Relaxed structures from a DFT study of Zr on Al's site in YAl3N4 (Cm)

They can include metastable forms and reference structures, such as a clean host or a free molecule. Learned potentials proposed many of the starting structures, and made any amorphous part.

A periodic cell (Al26N36Y9Zr, charge +1), relaxed in HSE06:
72
Lattice="0 -9.8123 0 9.1326 0 5.0285 -8.6343 -4.9061 5.0669" pbc="T T T"
Y 0.048 -9.813 0.117
N 0.145 -4.91 1.342
N 0.148 -8.134 1.369
N 0.147 -1.683 1.368
Al 1.865 -8.156 2.083
Al 1.856 -4.907 2.078
Al 1.865 -1.657 2.083
Al -1.344 -8.169 2.462
Al -1.329 -4.91 2.459
Al -1.344 -1.651 2.462
N -1.21 -9.816 3.425
N 4.721 -8.189 3.428
N 4.717 -4.909 3.427
N 4.718 -1.629 3.427
N -1.234 -6.545 3.463
N -1.234 -3.276 3.463
N 1.311 -8.188 3.933
N 1.31 -1.623 3.932
N -4.615 -9.812 3.977
N -4.678 -6.528 3.955
N 1.276 -4.906 3.952
N -4.678 -3.283 3.954
N 7.207 -9.813 4.093
Al 0.411 -9.812 4.439
Al 0.412 -6.574 4.419
Al 0.412 -3.238 4.418
Al -5.522 -11.433 4.493
Al -5.521 -8.191 4.493
Al 6.306 -8.153 4.513
Al -5.564 -4.906 4.454
Al 6.322 -4.906 4.457
Al 6.304 -1.661 4.513
Y -2.755 -13.081 5.034
Y -2.688 -9.813 5.047
Y 3.219 -8.183 5.035
Y -2.753 -6.543 5.035
Y 3.21 -4.908 5.026
Y 3.219 -1.633 5.036
N -2.556 -11.462 6.378
N 3.36 -9.814 6.38
N -2.557 -8.163 6.378
N 3.377 -6.54 6.365
N -2.544 -4.905 6.415
N 3.377 -3.276 6.364
N 0.19 -12.954 6.453
N -5.802 -11.445 6.527
N 0.109 -9.812 6.501
N -5.802 -8.181 6.527
N 6.02 -8.164 6.519
N 0.188 -6.67 6.454
N -5.843 -4.907 6.493
N 6.038 -4.907 6.504
N 6.021 -1.649 6.519
Al -0.853 -11.399 7.124
Al 5.059 -9.813 7.136
Al -0.854 -8.224 7.124
Al 5.067 -6.533 7.118
Al 5.067 -3.282 7.117
Zr -0.693 -4.905 7.209
Al -4.029 -11.448 7.508
Al 1.885 -9.815 7.492
Al -4.029 -8.182 7.508
Al 1.942 -6.599 7.498
Al -4.071 -4.909 7.515
Al 1.942 -3.219 7.499
N 1.874 -4.909 8.431
N 2.01 -11.432 8.495
N 2.01 -8.198 8.495
N -1.425 -11.451 9.001
N -1.426 -8.173 9.001
Y 0.501 -11.443 10.087
Y 0.5 -8.189 10.087

A periodic cell (Al26N36Y9Zr, charge -1), relaxed in HSE06:
72
Lattice="0 -9.8123 0 9.1326 0 5.0285 -8.6343 -4.9061 5.0669" pbc="T T T"
N 0.129 -8.191 1.291
N 0.167 -4.907 1.313
N 0.125 -1.624 1.29
Al 1.817 -8.181 2.066
Al 1.878 -4.905 2.057
Al 1.815 -1.631 2.066
Al -1.359 -8.193 2.406
Al -1.341 -4.91 2.403
Al -1.36 -1.624 2.407
Al 4.475 -9.817 2.53
N -1.247 -6.569 3.326
N -1.252 -3.25 3.33
N -1.245 -9.814 3.414
N 4.719 -4.91 3.388
N 4.615 -8.144 3.492
N 4.611 -1.676 3.493
N 1.229 -8.165 3.907
N 1.343 -4.903 3.915
N 1.226 -1.643 3.905
N -4.602 -9.812 3.982
N -4.61 -6.526 3.987
N -4.614 -3.287 3.986
N 7.063 -9.814 4.064
Al 0.371 -9.811 4.41
Al 0.335 -6.482 4.406
Al 6.316 -4.907 4.438
Al 0.332 -3.33 4.409
Al -5.478 -11.449 4.516
Al -5.478 -8.176 4.515
Al 6.245 -8.181 4.499
Al -5.509 -4.908 4.515
Al 6.243 -1.633 4.499
Y 3.259 -4.908 5.033
Y 3.102 -11.471 5.068
Y -2.687 -9.814 5.061
Y 3.108 -8.159 5.067
Y -2.641 -6.455 5.056
Y -2.644 -3.359 5.055
N -2.549 -11.491 6.376
N 3.344 -9.815 6.378
N -2.552 -8.136 6.376
N 3.4 -6.532 6.391
N 3.403 -3.286 6.391
N 0.276 -12.894 6.513
N -5.809 -11.457 6.514
N 0.106 -9.812 6.528
N -5.811 -8.168 6.512
N 5.997 -8.178 6.518
N 0.27 -6.729 6.512
N -5.873 -4.907 6.544
N -2.724 -4.908 6.537
N 6.027 -4.908 6.466
N 6.001 -1.636 6.516
Zr -0.654 -4.901 7.005
Al -0.846 -11.411 7.138
Al 5.052 -9.813 7.123
Al -0.848 -8.212 7.137
Al 5.093 -6.544 7.139
Al 5.095 -3.271 7.139
Al -4.042 -11.471 7.501
Al 1.904 -9.816 7.528
Al -4.045 -8.161 7.501
Al 1.972 -6.59 7.539
Al 1.978 -3.229 7.542
N 2.056 -11.429 8.526
N 2.054 -8.202 8.524
N 1.995 -4.911 8.469
N -1.442 -11.456 9.007
N -1.444 -8.168 9.006
Y 0.439 -4.906 10.043
Y 0.501 -11.451 10.072
Y 0.498 -8.175 10.072

A periodic cell (Al26N36Y9Zr, net moment 1 μB), relaxed in HSE06:
72
Lattice="0 -9.8123 0 9.1326 0 5.0285 -8.6343 -4.9061 5.0669" pbc="T T T"
Y -0.015 -9.813 0.03
N 0.14 -8.163 1.328
N 0.16 -4.908 1.334
N 0.138 -1.651 1.328
Al 1.845 -8.172 2.071
Al 1.868 -4.906 2.075
Al 1.844 -1.64 2.071
Al -1.345 -8.179 2.438
Al -1.324 -4.91 2.441
Al -1.346 -1.637 2.438
Al 4.519 -9.815 2.498
N -1.219 -9.815 3.423
N -1.228 -6.556 3.408
N 4.72 -4.908 3.415
N -1.23 -3.262 3.409
N 4.667 -8.162 3.462
N 4.664 -1.655 3.462
N 1.279 -8.18 3.917
N 1.307 -4.904 3.947
N 1.278 -1.63 3.916
N -4.605 -9.812 3.982
N -4.642 -6.528 3.976
N -4.643 -3.285 3.974
N 7.13 -9.814 4.067
Al 0.398 -9.812 4.427
Al 0.388 -6.548 4.419
Al 6.325 -4.907 4.449
Al 0.386 -3.264 4.419
Al -5.496 -11.44 4.508
Al -5.497 -8.185 4.508
Al 6.281 -8.172 4.498
Al -5.539 -4.907 4.485
Al 6.28 -1.641 4.497
Y 3.235 -4.909 5.034
Y 3.167 -11.456 5.055
Y -2.684 -9.813 5.054
Y 3.17 -8.174 5.054
Y -2.695 -6.496 5.053
Y -2.697 -3.314 5.051
N -2.553 -11.473 6.381
N 3.358 -9.814 6.384
N -2.555 -8.153 6.381
N 3.397 -6.538 6.38
N 3.399 -3.28 6.38
N 0.243 -12.908 6.465
N -5.806 -11.45 6.523
N 0.112 -9.812 6.514
N -5.807 -8.176 6.523
N 6.017 -8.171 6.524
N 0.242 -6.718 6.466
N -5.859 -4.907 6.513
N -2.652 -4.905 6.484
N 6.043 -4.908 6.494
N 6.018 -1.643 6.522
Al -0.847 -11.401 7.129
Al 5.062 -9.813 7.133
Al -0.848 -8.221 7.129
Al 5.087 -6.539 7.133
Zr -0.654 -4.904 7.084
Al 5.088 -3.275 7.132
Al -4.035 -11.457 7.508
Al 1.897 -9.815 7.511
Al -4.037 -8.172 7.508
Al 1.962 -6.602 7.515
Al 1.967 -3.215 7.517
N 1.926 -4.909 8.437
N 2.036 -11.428 8.514
N 2.035 -8.201 8.513
N -1.427 -11.454 9.004
N -1.428 -8.17 9.004
Y 0.504 -11.442 10.082
Y 0.503 -8.185 10.083

A periodic cell (Al26N36Y9Zr, charge -3), relaxed in HSE06:
72
Lattice="0 -9.8123 0 9.1326 0 5.0285 -8.6343 -4.9061 5.0669" pbc="T T T"
N 0.131 -1.614 1.241
N 0.144 -8.185 1.281
N 0.184 -4.944 1.271
Al 1.826 -8.165 2.04
Al 1.88 -4.923 2.03
Al 1.826 -1.593 2.013
Al -1.332 -8.186 2.394
Al -1.317 -4.918 2.372
Al -1.346 -1.622 2.367
Al 4.484 -9.808 2.568
N -1.238 -6.567 3.329
N -1.223 -3.255 3.27
N -1.232 -9.817 3.404
N 4.679 -4.873 3.423
N 4.616 -8.119 3.503
N 4.563 -1.685 3.536
N 1.271 -1.584 3.824
N 1.238 -8.142 3.895
N 7.117 -6.496 3.949
N 1.366 -4.897 3.88
N -4.556 -9.802 3.987
N -4.522 -6.537 4.011
N -4.536 -3.281 4.047
N 7.189 -3.256 3.969
N 6.973 -9.856 4.16
Al 0.375 -3.276 4.305
Al 0.393 -9.799 4.372
Al 0.347 -6.454 4.403
Al -5.441 -11.448 4.52
Al -5.431 -8.165 4.514
Al 6.261 -8.177 4.493
Al -5.452 -4.913 4.518
Al 6.291 -4.88 4.46
Al 6.209 -1.659 4.539
Y 3.043 -11.507 5.134
Y -2.653 -9.788 5.073
Y 3.11 -8.16 5.056
Y -2.568 -6.412 5.115
Y 3.229 -4.893 5.093
Y -2.521 -3.337 5.095
N 0.269 -12.806 6.196
N -2.543 -11.448 6.399
N 3.375 -9.807 6.363
N -2.548 -8.122 6.41
N 3.44 -6.559 6.385
N -5.774 -11.449 6.516
N 0.127 -9.793 6.541
N -5.803 -8.161 6.487
N 6.019 -8.174 6.535
N 0.294 -6.723 6.51
N -5.835 -4.89 6.539
N 6.013 -4.899 6.486
N 3.342 -3.299 6.49
N 5.98 -1.658 6.549
N -2.709 -4.87 6.589
Al -0.808 -11.455 7.125
Al 5.075 -9.811 7.127
Zr -0.605 -4.847 7.11
Al -0.838 -8.194 7.162
Al 5.125 -6.546 7.16
Al 5.058 -3.277 7.197
Al -4.027 -11.441 7.524
Al 1.943 -9.794 7.53
Al -4.067 -8.144 7.515
Al 2.004 -6.604 7.544
Al 1.774 -13.046 7.623
N 2.114 -11.36 8.526
N 2.101 -8.201 8.526
N 2.114 -5.003 8.482
Y 0.429 -4.86 9.944
Y 0.459 -11.508 9.96
Y 0.527 -8.19 10.063

A periodic cell (Al26N36Y9Zr, charge -2, net moment 1 μB), relaxed in HSE06:
72
Lattice="0 -9.8123 0 9.1326 0 5.0285 -8.6343 -4.9061 5.0669" pbc="T T T"
N 0.125 -8.184 1.278
N 0.155 -4.908 1.281
N 0.12 -1.63 1.279
Al 1.817 -8.189 2.038
Al 1.858 -4.907 2.038
Al 1.815 -1.624 2.038
Al -1.351 -8.185 2.401
Al -1.33 -4.911 2.397
Al -1.354 -1.634 2.4
Al 4.48 -9.818 2.547
N -1.232 -6.56 3.343
N -1.234 -3.26 3.345
N -1.241 -9.816 3.41
N 4.684 -4.91 3.407
N 4.594 -8.132 3.498
N 4.591 -1.69 3.498
N 1.246 -8.186 3.873
N 1.332 -4.906 3.899
N 1.245 -1.626 3.872
N -4.597 -9.812 3.979
N -4.572 -6.531 4.013
N -4.574 -3.282 4.012
N 6.972 -9.814 4.144
Al 0.379 -9.812 4.388
Al 0.367 -6.519 4.388
Al 6.292 -4.907 4.444
Al 0.365 -3.293 4.389
Al -5.47 -11.454 4.512
Al -5.471 -8.172 4.511
Al 6.225 -8.171 4.518
Al -5.494 -4.908 4.508
Al 6.224 -1.644 4.518
Y 3.094 -11.474 5.078
Y -2.685 -9.815 5.055
Y 3.095 -8.154 5.076
Y -2.604 -6.46 5.094
Y 3.23 -4.908 5.059
Y -2.605 -3.357 5.095
N 0.258 -12.878 6.383
N -2.562 -11.473 6.39
N 3.359 -9.813 6.371
N -2.564 -8.156 6.389
N 0.258 -6.745 6.385
N 3.39 -6.536 6.409
N 3.39 -3.28 6.41
N -5.812 -11.455 6.504
N 0.113 -9.812 6.525
N -5.814 -8.172 6.502
N 5.993 -8.161 6.544
N -5.86 -4.908 6.53
N 6.019 -4.908 6.484
N 5.993 -1.654 6.542
N -2.711 -4.91 6.562
Al -0.842 -11.424 7.125
Al 5.062 -9.813 7.124
Al -0.843 -8.2 7.126
Zr -0.63 -4.902 7.125
Al 5.082 -6.542 7.162
Al 5.081 -3.274 7.162
Al 1.913 -13.047 7.541
Al -4.06 -11.463 7.509
Al 1.919 -9.815 7.523
Al -4.061 -8.17 7.508
Al 1.912 -6.584 7.538
N 2.07 -11.42 8.512
N 2.068 -8.21 8.511
N 2.063 -4.911 8.452
N -1.476 -11.445 9.005
N -1.476 -8.18 9.005
Y 0.485 -11.469 10.03
Y 0.485 -8.157 10.031
Y 0.422 -4.906 9.991

A periodic cell (Al26N36Y9Zr, charge -1, net moment 2 μB), relaxed in HSE06:
72
Lattice="0 -9.8123 0 9.1326 0 5.0285 -8.6343 -4.9061 5.0669" pbc="T T T"
N 0.132 -8.155 1.323
N 0.135 -4.907 1.297
N 0.13 -1.657 1.322
Al 1.844 -8.182 2.045
Al 1.844 -1.631 2.045
Al 1.84 -4.906 2.052
Al -1.347 -8.172 2.433
Al -1.332 -4.908 2.424
Al -1.348 -1.646 2.432
N -1.224 -9.815 3.421
N -1.229 -6.538 3.423
N 4.675 -4.91 3.431
N -1.228 -3.278 3.422
N 4.652 -8.158 3.451
N 4.651 -1.663 3.45
N 1.287 -8.198 3.888
N 1.29 -4.905 3.921
N 1.287 -1.613 3.889
N -4.612 -9.811 3.977
N -4.623 -6.535 3.993
N -4.62 -3.276 3.992
N 7.02 -9.812 4.177
Al 0.396 -9.812 4.413
Al 0.405 -6.571 4.396
Al 0.405 -3.24 4.397
Al -5.503 -11.442 4.5
Al -5.503 -8.182 4.5
Al 6.255 -8.162 4.526
Al -5.535 -4.906 4.47
Al 6.292 -4.907 4.453
Al 6.256 -1.651 4.525
Y 3.162 -11.456 5.048
Y -2.693 -9.816 5.046
Y 3.16 -8.17 5.048
Y -2.686 -6.523 5.074
Y 3.197 -4.907 5.059
Y -2.684 -3.297 5.075
N 0.219 -12.904 6.373
N -2.572 -11.453 6.393
N 3.364 -9.813 6.371
N -2.572 -8.178 6.393
N 0.221 -6.723 6.373
N 3.379 -6.546 6.387
N 3.38 -3.268 6.387
N -5.816 -11.446 6.51
N 0.109 -9.813 6.509
N -5.816 -8.18 6.51
N -5.834 -4.907 6.5
N -2.582 -4.911 6.463
N 6.02 -4.907 6.505
N 6.001 -8.151 6.553
N 6.001 -1.662 6.551
Al -0.851 -11.419 7.117
Al 5.062 -9.812 7.132
Al -0.85 -8.206 7.118
Al 5.063 -6.537 7.15
Al 5.064 -3.276 7.149
Zr -0.597 -4.905 7.271
Al 1.903 -13.036 7.51
Al -4.059 -11.45 7.513
Al 1.901 -9.815 7.501
Al -4.058 -8.183 7.513
Al 1.901 -6.593 7.511
Al -4.067 -4.911 7.55
N 2.009 -4.908 8.417
N 2.039 -11.422 8.496
N 2.038 -8.21 8.495
N -1.469 -11.442 9.002
N -1.47 -8.183 9.002
Y 0.481 -11.464 10.04
Y 0.481 -8.16 10.039
Y 0.474 -4.906 10.075

A periodic cell (Al26N36Y9Zr, charge +1), relaxed in DD-RSH-CAM:
72
Lattice="0 -9.8123 0 9.1326 0 5.0285 -8.6343 -4.9061 5.0669" pbc="T T T"
Y 0.05 -9.813 0.113
N 0.144 -4.91 1.34
N 0.147 -8.135 1.367
N 0.146 -1.682 1.366
Al 1.86 -8.156 2.083
Al 1.851 -4.907 2.078
Al 1.86 -1.657 2.083
Al -1.34 -8.169 2.462
Al -1.325 -4.91 2.459
Al -1.34 -1.65 2.463
N -1.208 -9.816 3.426
N 4.723 -8.189 3.43
N 4.72 -4.909 3.428
N 4.721 -1.629 3.429
N -1.23 -6.545 3.463
N -1.23 -3.275 3.462
N 1.31 -8.187 3.933
N 1.31 -1.623 3.933
N -4.616 -9.812 3.977
N -4.676 -6.528 3.955
N 1.277 -4.905 3.952
N -4.677 -3.283 3.954
N 7.208 -9.813 4.09
Al 0.41 -9.812 4.436
Al 0.412 -6.574 4.417
Al 0.412 -3.238 4.416
Al -5.522 -11.433 4.491
Al -5.522 -8.191 4.491
Al 6.305 -8.153 4.512
Al -5.56 -4.906 4.454
Al 6.321 -4.906 4.455
Al 6.304 -1.66 4.511
Y -2.753 -13.079 5.03
Y -2.689 -9.813 5.046
Y 3.219 -8.184 5.035
Y -2.752 -6.545 5.032
Y 3.211 -4.908 5.026
Y 3.219 -1.633 5.035
N -2.557 -11.462 6.377
N 3.358 -9.815 6.379
N -2.558 -8.164 6.376
N 3.375 -6.541 6.363
N -2.548 -4.905 6.409
N 3.376 -3.275 6.363
N 0.186 -12.957 6.458
N -5.804 -11.445 6.531
N 0.106 -9.812 6.506
N -5.804 -8.181 6.53
N 6.019 -8.164 6.522
N 0.185 -6.668 6.459
N -5.844 -4.907 6.498
N 6.036 -4.907 6.508
N 6.02 -1.649 6.522
Al -0.857 -11.399 7.124
Al 5.054 -9.813 7.136
Al -0.858 -8.225 7.124
Al 5.062 -6.533 7.117
Al 5.062 -3.281 7.116
Zr -0.7 -4.905 7.207
Al -4.025 -11.449 7.51
Al 1.889 -9.815 7.494
Al -4.025 -8.182 7.509
Al 1.945 -6.598 7.5
Al -4.066 -4.909 7.517
Al 1.946 -3.22 7.5
N 1.882 -4.909 8.434
N 2.012 -11.433 8.496
N 2.012 -8.197 8.496
N -1.425 -11.451 9.002
N -1.425 -8.172 9.001
Y 0.501 -11.444 10.086
Y 0.501 -8.189 10.087

A periodic cell (Al26N36Y9Zr, charge -1), relaxed in DD-RSH-CAM:
72
Lattice="0 -9.8123 0 9.1326 0 5.0285 -8.6343 -4.9061 5.0669" pbc="T T T"
N 0.129 -8.191 1.29
N 0.164 -4.907 1.311
N 0.124 -1.624 1.29
Al 1.814 -8.181 2.066
Al 1.873 -4.905 2.056
Al 1.812 -1.63 2.066
Al -1.356 -8.192 2.407
Al -1.339 -4.91 2.405
Al -1.357 -1.625 2.407
Al 4.482 -9.817 2.526
N -1.244 -6.571 3.326
N -1.248 -3.249 3.331
N -1.241 -9.814 3.414
N 4.721 -4.91 3.392
N 4.622 -8.144 3.491
N 4.617 -1.675 3.492
N 1.233 -8.166 3.908
N 1.342 -4.902 3.913
N 1.23 -1.642 3.906
N -4.602 -9.812 3.983
N -4.612 -6.527 3.985
N -4.616 -3.286 3.983
N 7.064 -9.814 4.068
Al 0.372 -9.811 4.404
Al 0.335 -6.484 4.4
Al 6.315 -4.906 4.437
Al 0.332 -3.328 4.403
Al -5.48 -11.448 4.514
Al -5.481 -8.176 4.513
Al 6.246 -8.181 4.499
Al -5.508 -4.908 4.512
Al 6.244 -1.632 4.498
Y 3.256 -4.908 5.033
Y 3.108 -11.47 5.065
Y -2.686 -9.814 5.06
Y 3.113 -8.161 5.064
Y -2.645 -6.459 5.052
Y -2.647 -3.355 5.051
N -2.548 -11.49 6.376
N 3.344 -9.815 6.377
N -2.551 -8.138 6.376
N 3.395 -6.534 6.389
N 3.398 -3.284 6.389
N 0.272 -12.899 6.521
N -5.81 -11.457 6.516
N 0.105 -9.812 6.534
N -5.811 -8.169 6.515
N 5.995 -8.178 6.522
N 0.265 -6.724 6.519
N -5.874 -4.907 6.548
N -2.727 -4.908 6.526
N 6.024 -4.908 6.472
N 5.999 -1.636 6.52
Zr -0.659 -4.901 7.004
Al -0.848 -11.41 7.139
Al 5.049 -9.813 7.124
Al -0.85 -8.213 7.139
Al 5.086 -6.544 7.137
Al 5.088 -3.27 7.136
Al -4.037 -11.47 7.503
Al 1.91 -9.816 7.529
Al -4.04 -8.162 7.503
Al 1.974 -6.59 7.541
Al 1.979 -3.23 7.544
N 2.058 -11.429 8.526
N 2.056 -8.202 8.524
N 1.999 -4.911 8.472
N -1.442 -11.455 9.008
N -1.443 -8.169 9.008
Y 0.441 -4.906 10.044
Y 0.501 -11.452 10.072
Y 0.499 -8.175 10.072

A periodic cell (Al26N36Y9Zr, charge -2, net moment 1 μB), relaxed in DD-RSH-CAM:
72
Lattice="0 -9.8123 0 9.1326 0 5.0285 -8.6343 -4.9061 5.0669" pbc="T T T"
N 0.126 -8.185 1.275
N 0.154 -4.908 1.273
N 0.12 -1.632 1.277
Al 1.814 -8.193 2.036
Al 1.851 -4.908 2.036
Al 1.812 -1.624 2.036
Al -1.345 -8.179 2.401
Al -1.325 -4.907 2.392
Al -1.349 -1.632 2.401
Al 4.49 -9.814 2.547
N -1.232 -6.556 3.341
N -1.233 -3.257 3.344
N -1.24 -9.811 3.409
N 4.682 -4.908 3.41
N 4.598 -8.128 3.5
N 4.595 -1.687 3.5
N 1.253 -8.19 3.873
N 1.334 -4.907 3.896
N 7.157 -3.277 3.94
N 1.251 -1.624 3.873
N -4.594 -9.814 3.982
N -4.57 -6.536 4.015
N -4.572 -3.28 4.015
N 6.963 -9.815 4.169
Al 0.379 -9.813 4.381
Al 0.367 -6.522 4.379
Al 6.291 -4.909 4.44
Al 0.366 -3.294 4.38
Al -5.472 -11.454 4.508
Al -5.472 -8.175 4.508
Al 6.225 -8.168 4.52
Al -5.486 -4.909 4.505
Al 6.223 -1.649 4.52
Y 3.091 -11.477 5.079
Y -2.684 -9.814 5.055
Y 3.094 -8.153 5.077
Y -2.605 -6.46 5.091
Y 3.222 -4.909 5.061
Y -2.606 -3.358 5.091
N 0.262 -12.872 6.379
N -2.563 -11.475 6.386
N 3.358 -9.814 6.368
N -2.565 -8.155 6.386
N 0.261 -6.755 6.381
N 3.384 -6.536 6.408
N 3.385 -3.281 6.409
N -5.813 -11.456 6.503
N 0.108 -9.814 6.531
N -5.815 -8.174 6.502
N -5.855 -4.909 6.534
N 6.013 -4.908 6.487
N 5.989 -1.655 6.55
N 5.989 -8.16 6.552
N -2.711 -4.91 6.553
Al -0.848 -11.425 7.126
Al 5.055 -9.812 7.127
Al -0.849 -8.202 7.127
Zr -0.629 -4.905 7.147
Al 5.073 -6.539 7.164
Al 5.073 -3.276 7.164
Al 1.917 -13.044 7.547
Al -4.055 -11.461 7.509
Al 1.923 -9.813 7.523
Al -4.058 -8.167 7.51
Al 1.915 -6.582 7.544
N 2.071 -11.416 8.513
N 2.07 -8.209 8.511
N 2.076 -4.909 8.453
N -1.477 -11.444 9.005
Y 0.483 -11.471 10.024
Y 0.482 -8.158 10.024
Y 0.426 -4.909 9.984

A periodic cell (Al26N36Y9Zr, net moment 1 μB), relaxed in DD-RSH-CAM:
72
Lattice="0 -9.8123 0 9.1326 0 5.0285 -8.6343 -4.9061 5.0669" pbc="T T T"
Y -0.014 -9.813 0.028
N 0.139 -8.164 1.326
N 0.158 -4.908 1.332
N 0.136 -1.651 1.327
Al 1.841 -8.173 2.071
Al 1.864 -4.906 2.075
Al 1.84 -1.64 2.071
Al -1.342 -8.179 2.439
Al -1.321 -4.91 2.442
Al -1.343 -1.637 2.439
Al 4.526 -0.002 2.497
N -1.217 -9.814 3.424
N -1.224 -6.557 3.409
N 4.722 -4.908 3.417
N -1.226 -3.262 3.411
N 4.671 -8.162 3.463
N 4.668 -1.655 3.463
N 1.281 -8.18 3.918
N 1.307 -4.904 3.947
N 1.279 -1.63 3.917
N -4.606 -9.812 3.983
N -4.643 -6.528 3.975
N -4.644 -3.284 3.973
N 7.13 -9.814 4.069
Al 0.398 -9.812 4.422
Al 0.388 -6.549 4.416
Al 6.325 -4.906 4.447
Al 0.387 -3.263 4.416
Al -5.498 -11.44 4.506
Al -5.499 -8.184 4.506
Al 6.281 -8.173 4.497
Al -5.538 -4.907 4.484
Al 6.28 -1.64 4.496
Y -2.697 -6.499 5.05
Y 3.236 -4.909 5.034
Y -2.699 -3.312 5.047
Y 3.17 -11.455 5.053
Y -2.684 -9.813 5.053
Y 3.172 -8.174 5.053
N -2.553 -11.472 6.38
N 3.357 -9.815 6.383
N -2.555 -8.154 6.38
N 3.394 -6.539 6.378
N 3.396 -3.278 6.378
N 0.239 -12.912 6.47
N -5.807 -11.45 6.526
N 0.111 -9.812 6.519
N -5.808 -8.176 6.526
N 6.015 -8.17 6.528
N 0.239 -6.714 6.471
N -5.861 -4.907 6.518
N -2.658 -4.905 6.474
N 6.04 -4.907 6.499
N 6.016 -1.643 6.526
Al -0.85 -11.4 7.128
Al 5.057 -9.813 7.134
Al -0.85 -8.222 7.129
Al 5.081 -6.539 7.132
Zr -0.659 -4.903 7.081
Al 5.082 -3.275 7.131
Al -4.03 -11.457 7.51
Al 1.902 -9.815 7.513
Al -4.032 -8.172 7.51
Al 1.966 -6.602 7.517
Al 1.97 -3.216 7.519
N 1.931 -4.909 8.439
N 2.038 -11.429 8.514
N 2.037 -8.201 8.513
N -1.426 -11.454 9.004
N -1.427 -8.17 9.005
Y 0.505 -11.443 10.082
Y 0.503 -8.184 10.083

A periodic cell (Al26N36Y9Zr, charge -3), relaxed in DD-RSH-CAM:
72
Lattice="0 -9.8123 0 9.1326 0 5.0285 -8.6343 -4.9061 5.0669" pbc="T T T"
N 0.131 -1.613 1.245
N 0.142 -8.184 1.284
N 0.181 -4.942 1.272
Al 1.822 -8.164 2.041
Al 1.875 -4.921 2.027
Al 1.823 -1.59 2.014
Al -1.332 -8.187 2.394
Al -1.316 -4.916 2.376
Al -1.343 -1.624 2.37
Al 4.489 -9.81 2.562
N -1.236 -6.57 3.326
N -1.219 -3.254 3.274
N -1.228 -9.817 3.405
N 4.68 -4.877 3.422
N 4.625 -8.125 3.501
N 4.572 -1.685 3.535
N 1.273 -1.58 3.824
N 1.239 -8.139 3.897
N 1.362 -4.893 3.875
N -4.553 -9.802 3.986
N -4.525 -6.537 4.007
N 7.114 -6.494 3.951
N -4.541 -3.28 4.042
N 7.187 -3.257 3.972
N 6.982 -9.859 4.15
Al 0.374 -3.271 4.31
Al 0.394 -9.796 4.366
Al 0.345 -6.448 4.397
Al -5.443 -11.446 4.519
Al -5.429 -8.166 4.515
Al 6.265 -8.182 4.487
Al -5.452 -4.913 4.517
Al 6.287 -4.88 4.459
Al 6.212 -1.655 4.539
Y 3.049 -11.502 5.131
Y -2.65 -9.789 5.073
Y 3.115 -8.161 5.053
Y -2.572 -6.418 5.109
Y 3.228 -4.893 5.089
Y -2.529 -3.342 5.09
N 0.261 -12.807 6.196
N -2.545 -11.452 6.396
N 3.372 -9.806 6.366
N -2.546 -8.124 6.413
N 3.434 -6.558 6.386
N -5.776 -11.448 6.518
N -5.802 -8.161 6.489
N 6.017 -8.174 6.536
N 0.288 -6.714 6.537
N -5.838 -4.889 6.544
N 6.01 -4.9 6.491
N 3.341 -3.298 6.485
N 0.123 -9.793 6.553
N -2.715 -4.876 6.578
N 5.98 -1.656 6.553
Al -0.812 -11.453 7.123
Al 5.071 -9.81 7.125
Zr -0.613 -4.847 7.083
Al -0.839 -8.195 7.168
Al 5.119 -6.547 7.156
Al 5.053 -3.276 7.193
Al -4.023 -11.446 7.524
Al 1.947 -9.795 7.537
Al -4.062 -8.146 7.517
Al 1.782 -13.048 7.621
Al 2.011 -6.606 7.554
N 2.114 -11.362 8.528
N 2.107 -8.203 8.53
N 2.117 -5.005 8.49
Y 0.434 -4.858 9.949
Y 0.458 -11.51 9.959
Y 0.531 -8.184 10.061

A periodic cell (Al26N36Y9Zr, charge -1, net moment 2 μB), relaxed in DD-RSH-CAM:
72
Lattice="0 -9.8123 0 9.1326 0 5.0285 -8.6343 -4.9061 5.0669" pbc="T T T"
N 0.13 -8.155 1.322
N 0.135 -4.906 1.297
N 0.128 -1.658 1.321
Al 1.839 -8.182 2.045
Al 1.838 -1.631 2.046
Al 1.836 -4.906 2.052
Al -1.344 -8.171 2.434
Al -1.328 -4.908 2.426
Al -1.345 -1.646 2.433
N -1.222 -9.815 3.422
N -1.225 -6.538 3.424
N 4.68 -4.91 3.431
N -1.225 -3.277 3.425
N 4.656 -8.158 3.453
N 4.655 -1.663 3.452
N 1.287 -8.197 3.889
N 1.291 -4.905 3.921
N 1.288 -1.614 3.89
N -4.613 -9.811 3.978
N -4.625 -6.535 3.991
N -4.623 -3.276 3.99
N 7.02 -9.812 4.176
Al 0.396 -9.812 4.408
Al 0.405 -6.572 4.396
Al 0.405 -3.24 4.396
Al -5.505 -11.442 4.498
Al -5.505 -8.183 4.498
Al 6.256 -8.164 4.525
Al -5.536 -4.906 4.468
Al 6.293 -4.907 4.45
Al 6.257 -1.649 4.523
Y 3.163 -11.455 5.047
Y -2.694 -9.816 5.046
Y 3.162 -8.171 5.047
Y -2.688 -6.525 5.071
Y 3.199 -4.907 5.057
Y -2.687 -3.295 5.073
N 0.218 -12.906 6.376
N -2.572 -11.453 6.391
N 3.363 -9.813 6.37
N -2.572 -8.178 6.391
N 0.221 -6.721 6.375
N 3.377 -6.547 6.385
N 3.378 -3.267 6.384
N -5.816 -11.447 6.514
N 0.107 -9.813 6.514
N -5.817 -8.18 6.513
N -5.838 -4.907 6.504
N -2.59 -4.911 6.456
N 6.019 -4.907 6.51
N 6 -8.151 6.557
N 6 -1.662 6.554
Al -0.853 -11.418 7.117
Al 5.058 -9.812 7.133
Al -0.852 -8.207 7.117
Al 5.059 -6.538 7.148
Al 5.06 -3.275 7.148
Zr -0.602 -4.906 7.266
Al 1.908 -13.036 7.511
Al -4.053 -11.45 7.514
Al 1.906 -9.815 7.503
Al -4.053 -8.183 7.514
Al 1.905 -6.593 7.511
Al -4.064 -4.911 7.551
N 2.011 -4.908 8.418
N 2.041 -11.422 8.496
N 2.04 -8.209 8.496
N -1.467 -11.443 9.003
N -1.469 -8.182 9.003
Y 0.482 -11.464 10.041
Y 0.481 -8.16 10.039
Y 0.474 -4.906 10.075
